Relaxed crystal structures

Ac4O5Te (I-4), relaxed in r2SCAN:
{"group": "I-4", "cell": {"a": 10.235, "c": 4.243}, "sites": [["Ac", "8g", 0.282, 0.089, 0.953], ["O", "8g", 0.154, 0.2987, 0.9402], ["O", "2c", 0, 0.5, 0.25], ["Te", "2b", 0, 0, 0.5]]}

Ac4O5Te (I-4m2), relaxed in r2SCAN:
{"group": "I-4m2", "cell": {"a": 4.208, "c": 25.633}, "sites": [["Ac", "4e", 0, 0, 0.4159], ["Ac", "4e", 0, 0, 0.1859], ["O", "4f", 0, 0.5, 0.1304], ["O", "4f", 0, 0.5, 0.8608], ["O", "2c", 0, 0.5, 0.25], ["Te", "2a", 0, 0, 0]]}
